Relaxed structures: I41/amd TiO2(101) on I-42m Cu2ZnGeS4(110)

4 cells of TiO2(101) on 2 of Cu2ZnGeS4(110), with [010] along [1-10]; the film is strained by +3.3% and −1.7% in the plane and −0.6% along its normal. The learned potential PET-MAD placed the film on the substrate, for up to three pairs of terminations. DFT then relaxed up to 6 Å on each side of the interface, with the rest of the substrate held and the rest of the film rigid, and the same atoms of each slab alone.

The interface (24 Cu, 12 Ge, 96 O, 48 S, 48 Ti and 12 Zn atoms), relaxed in r2SCAN+rVV10:
240
Lattice="4.2816 6.0871 0 -8.6539 6.0871 0 0 0 57.6" pbc="T T F"
S -7.702 5.562 6.901
S -1.234 5.562 6.901
Cu -0.775 3.652 7.632
Cu -2.962 9.739 7.632
S -4.364 5.486 8.737
S 2.104 5.486 8.737
Ge -2.177 6.004 8.791
Ge -4.363 12.091 8.791
S -0.021 2.22 8.99
S -2.207 8.307 8.99
Zn -4.537 3.352 9.395
Zn 1.931 3.352 9.395
S -7.574 5.361 10.715
S -1.106 5.361 10.715
Cu -5.37 5.988 10.705
Cu 1.097 5.988 10.705
Cu -1.104 3.1 10.817
Cu -3.29 9.187 10.817
S -5.399 8.328 10.882
S 1.069 8.328 10.882
Zn 0 0 12.657
S 0.002 2.342 12.657
Ge -4.327 3.043 12.657
Ge 2.141 3.044 12.657
S -4.389 5.294 12.657
S 2.079 5.294 12.657
Zn -2.186 6.087 12.657
S -2.184 8.429 12.657
S -3.226 2.269 14.462
Cu -1.093 3.043 14.518
Cu -5.42 6.087 14.518
Cu 1.048 6.087 14.518
S -5.413 8.357 14.462
Cu -3.279 9.131 14.518
S -7.553 5.313 14.573
S -1.086 5.313 14.573
Ge 0 0 16.378
S -0.062 2.25 16.378
Zn -4.327 3.044 16.378
Zn 2.141 3.044 16.378
S -4.325 5.385 16.378
S 2.143 5.385 16.378
Ge -2.186 6.087 16.378
S -2.248 8.337 16.378
Cu -1.093 3.043 18.239
S -7.553 5.313 18.183
S -1.086 5.313 18.183
Cu -5.42 6.087 18.239
Cu 1.048 6.087 18.239
Cu -3.279 9.131 18.239
S -3.226 2.269 18.294
S -5.413 8.357 18.294
Zn 0 0 20.099
S 0.002 2.342 20.099
Ge -4.327 3.044 20.099
Ge 2.141 3.044 20.099
S -4.389 5.294 20.099
S 2.079 5.294 20.099
Zn -2.186 6.087 20.099
S -2.184 8.429 20.099
S -3.226 2.269 21.904
S -5.413 8.357 21.904
Cu -1.093 3.043 21.96
S -7.553 5.313 22.015
S -1.086 5.313 22.015
Cu -5.42 6.087 21.96
Cu 1.048 6.087 21.96
Cu -3.279 9.131 21.96
Zn -4.323 3.049 23.834
Zn 2.127 3.037 23.823
S -4.339 5.397 23.833
S 2.131 5.386 23.82
Ge -2.196 6.088 23.794
Ge 4.276 6.086 23.801
S -2.252 8.345 23.844
S -0.089 2.255 23.864
S -1.101 5.295 25.606
Cu 0.991 6.169 25.635
S -3.274 11.389 25.614
Cu -5.406 6.082 25.733
S -5.421 8.36 25.716
S -3.222 2.34 25.759
Cu -3.254 9.072 25.77
Cu -1.013 2.96 25.855
Zn -0.229 0.344 27.102
Zn -2.503 6.336 27.08
S 2.056 5.365 27.476
Ge -0.068 9.022 27.64
Ge -6.431 9.19 27.561
S -4.456 5.277 27.65
S -2.232 8.485 27.708
S 0.067 2.465 27.797
Cu -4.557 6.733 29.3
S -5.13 8.85 29.264
Cu 1.453 6.16 29.429
S 0.998 8.3 29.395
O 1.582 4.944 30.913
O -0.578 1.791 31.05
O -3.853 6.279 31.03
O -1.706 9.446 30.956
O -0.98 6.646 31.643
O -4.248 11.181 31.633
Ti -0.36 8.491 31.715
Ti -5.755 9.963 31.717
O -3.147 3.656 31.943
Ti -2.477 5.446 31.925
Ti -7.952 6.928 31.891
O -6.459 8.144 31.885
O -0.82 4.282 32.325
O -4.142 8.818 32.305
Ti 0.591 5.565 32.442
O -6.25 5.754 32.356
O 1.29 7.328 32.383
Ti -2.682 10.075 32.4
Ti -1.583 2.513 32.487
Ti -4.881 7.064 32.514
O 2.099 4.479 33.28
O -1.215 8.977 33.302
O -0.114 1.34 33.396
O -3.244 6.106 33.393
O 0.278 5.73 34.428
O -5.131 7.239 34.448
O -2.983 10.303 34.434
O -1.821 2.735 34.46
Ti 1.741 4.71 35.205
Ti -1.528 9.278 35.197
Ti -0.394 1.66 35.273
Ti -3.638 6.224 35.279
O 1.042 2.927 35.379
O -4.357 4.449 35.365
O 3.162 5.968 35.427
O -2.22 7.508 35.45
O -2.07 5.119 35.885
O -7.464 6.634 35.885
O 0.097 8.149 35.85
O -5.317 9.666 35.856
Ti -2.798 3.352 36.034
Ti -0.657 6.395 36.034
Ti -6.054 7.917 36.034
Ti -3.914 10.961 36.034
O -1.298 2.283 36.785
O 0.843 5.327 36.785
O -4.555 6.849 36.785
O -2.414 9.892 36.785
O -3.059 3.552 37.943
O -0.918 6.595 37.943
O -6.315 8.117 37.943
O -4.175 11.161 37.943
Ti -1.561 2.483 38.69
Ti 0.58 5.527 38.69
Ti -4.817 7.049 38.69
Ti -2.677 10.092 38.69
O -0.148 3.763 38.866
O -5.546 5.285 38.866
O 1.993 6.807 38.866
O -3.405 8.329 38.866
O 0.007 1.381 39.359
O 2.148 4.424 39.359
O -3.25 5.946 39.359
O -1.109 8.99 39.359
Ti 1.417 2.661 39.531
Ti -3.98 4.183 39.531
Ti 3.558 5.705 39.531
Ti -1.839 7.227 39.531
O -2.48 3.115 40.282
O -0.34 6.158 40.282
O -5.737 7.68 40.282
O -3.596 10.724 40.282
O 1.156 2.861 41.44
O -4.241 4.383 41.44
O 3.297 5.905 41.44
O -2.1 7.427 41.44
Ti -2.743 3.315 42.187
Ti -0.602 6.359 42.187
Ti -6 7.88 42.187
Ti -3.859 10.924 42.187
O -1.33 4.595 42.363
O -6.728 6.117 42.363
O 0.811 7.639 42.363
O -4.587 9.16 42.363
O -1.175 2.212 42.856
O 0.965 5.256 42.856
O -4.432 6.778 42.856
O -2.291 9.821 42.856
Ti 0.235 3.493 43.028
Ti -5.162 5.015 43.028
Ti 2.376 6.537 43.028
Ti -3.021 8.058 43.028
O -3.663 3.946 43.779
O -1.522 6.99 43.779
O -6.919 8.512 43.779
O -4.778 11.555 43.779
O -0.026 3.693 44.937
O -5.423 5.215 44.937
O 2.115 6.737 44.937
O -3.282 8.258 44.937
Ti 1.472 2.625 45.684
Ti -3.925 4.147 45.684
Ti 3.613 5.668 45.684
Ti -1.784 7.19 45.684
O -2.513 5.427 45.86
O -7.91 6.948 45.86
O -0.372 8.47 45.86
O -5.769 9.992 45.86
O -2.355 3.043 46.305
O -0.214 6.087 46.305
O -5.611 7.609 46.305
O -3.47 10.652 46.305
Ti -0.917 4.305 46.467
Ti -6.314 5.827 46.467
Ti 1.224 7.349 46.467
Ti -4.173 8.87 46.467
O 0.52 3.292 47.284
O -4.877 4.813 47.284
O 2.661 6.335 47.284
O -2.736 7.857 47.284
O -1.304 4.577 48.364
O -6.702 6.099 48.364
O 0.837 7.621 48.364
O -4.561 9.143 48.364
Ti 0.212 3.509 49.322
Ti -5.186 5.03 49.322
Ti 2.352 6.552 49.322
Ti -3.045 8.074 49.322
O -0.492 1.731 49.353
O 1.649 4.774 49.353
O -3.749 6.296 49.353
O -1.608 9.34 49.353
Ti -2.102 5.137 49.857
Ti -7.499 6.658 49.857
Ti 0.039 8.18 49.857
Ti -5.359 9.702 49.857
O -3.625 3.934 50.09
O -1.484 6.977 50.09
O -6.882 8.499 50.09
O -4.741 11.543 50.09
O -0.783 4.211 50.717
O -6.181 5.733 50.717
O 1.357 7.255 50.717
O -4.04 8.777 50.717

The strained slab of I41/amd TiO2(101) alone (96 O and 48 Ti atoms), relaxed in r2SCAN+rVV10:
144
Lattice="4.2816 6.0871 0 -8.6539 6.0871 0 0 0 33.6" pbc="T T F"
O -0.557 1.776 6.941
O 1.584 4.82 6.941
O -3.814 6.341 6.941
O -1.673 9.385 6.941
O -3.11 3.57 7.583
O -0.969 6.613 7.583
O -6.366 8.135 7.583
O -4.225 11.179 7.583
Ti -2.502 5.416 7.787
Ti -7.899 6.938 7.787
Ti -0.361 8.46 7.787
Ti -5.759 9.982 7.787
Ti -1.56 2.48 8.346
O -0.845 4.252 8.299
Ti 0.581 5.524 8.346
O -6.242 5.774 8.299
Ti -4.816 7.045 8.346
O 1.296 7.296 8.3
O -4.101 8.817 8.299
Ti -2.675 10.089 8.346
O -0.03 1.399 9.293
O 2.111 4.443 9.293
O -3.286 5.965 9.293
O -1.145 9.008 9.293
O -1.859 2.691 10.373
O 0.283 5.735 10.373
O -5.115 7.257 10.373
O -2.974 10.3 10.373
Ti -0.426 1.68 11.189
Ti 1.714 4.724 11.189
Ti -3.683 6.245 11.189
Ti -1.542 9.289 11.189
O 1.017 2.938 11.349
O -4.38 4.46 11.349
O 3.158 5.981 11.349
O -2.239 7.503 11.349
O -2.073 5.113 11.812
O -7.47 6.635 11.812
O 0.068 8.156 11.812
O -5.329 9.678 11.812
Ti -2.817 3.36 11.974
Ti -0.676 6.403 11.974
Ti -6.073 7.925 11.974
Ti -3.932 10.968 11.974
O -1.317 2.291 12.725
O 0.824 5.334 12.725
O -4.574 6.856 12.725
O -2.433 9.9 12.725
O -3.078 3.559 13.883
O -0.937 6.603 13.883
O -6.334 8.125 13.883
O -4.193 11.168 13.883
Ti -1.579 2.491 14.63
Ti 0.561 5.535 14.63
Ti -4.836 7.056 14.63
Ti -2.695 10.1 14.63
O -0.167 3.771 14.806
O -5.564 5.293 14.806
O 1.974 6.815 14.806
O -3.423 8.336 14.806
O -0.012 1.389 15.299
O 2.129 4.432 15.299
O -3.269 5.954 15.299
O -1.128 8.997 15.299
Ti 1.399 2.669 15.471
Ti -3.999 4.191 15.471
Ti 3.539 5.713 15.471
Ti -1.858 7.234 15.471
O -2.499 3.123 16.222
O -0.358 6.166 16.222
O -5.756 7.688 16.222
O -3.615 10.731 16.222
O 1.138 2.869 17.38
O -4.26 4.391 17.38
O 3.279 5.913 17.38
O -2.119 7.434 17.38
Ti -2.762 3.323 18.127
Ti -0.621 6.366 18.127
Ti -6.018 7.888 18.127
Ti -3.877 10.932 18.127
O -1.349 4.603 18.303
O -6.746 6.125 18.303
O 0.792 7.646 18.303
O -4.606 9.168 18.303
O -1.194 2.22 18.796
O 0.947 5.264 18.796
O -4.451 6.785 18.796
O -2.31 9.829 18.796
Ti 0.216 3.501 18.968
Ti -5.181 5.022 18.968
Ti 2.357 6.544 18.968
Ti -3.04 8.066 18.968
O -3.681 3.954 19.719
O -1.54 6.997 19.719
O -6.938 8.519 19.719
O -4.797 11.563 19.719
O -0.044 3.701 20.877
O -5.442 5.222 20.877
O 2.096 6.744 20.877
O -3.301 8.266 20.877
Ti 1.454 2.632 21.624
Ti -3.944 4.154 21.624
Ti 3.594 5.676 21.624
Ti -1.803 7.198 21.624
O -2.531 5.434 21.8
O -7.929 6.956 21.8
O -0.39 8.478 21.8
O -5.788 10 21.8
O -2.373 3.051 22.245
O -0.233 6.095 22.245
O -5.63 7.616 22.245
O -3.489 10.66 22.245
Ti -0.936 4.313 22.407
Ti -6.333 5.835 22.407
Ti 1.205 7.356 22.407
Ti -4.192 8.878 22.407
O 0.502 3.299 23.224
O -4.896 4.821 23.224
O 2.643 6.343 23.224
O -2.755 7.864 23.224
O -1.323 4.585 24.303
O -6.72 6.107 24.303
O 0.818 7.629 24.303
O -4.579 9.15 24.303
O -0.511 1.739 25.293
Ti 0.193 3.516 25.262
O 1.63 4.782 25.293
Ti -5.204 5.038 25.262
O -3.767 6.304 25.293
Ti 2.334 6.56 25.262
Ti -3.064 8.082 25.262
O -1.627 9.348 25.293
Ti -2.121 5.144 25.797
Ti -7.518 6.666 25.797
Ti 0.02 8.188 25.797
Ti -5.377 9.71 25.797
O -3.644 3.942 26.03
O -1.503 6.985 26.03
O -6.901 8.507 26.03
O -4.76 11.55 26.03
O -0.802 4.219 26.657
O -6.2 5.741 26.657
O 1.339 7.262 26.657
O -4.059 8.784 26.657
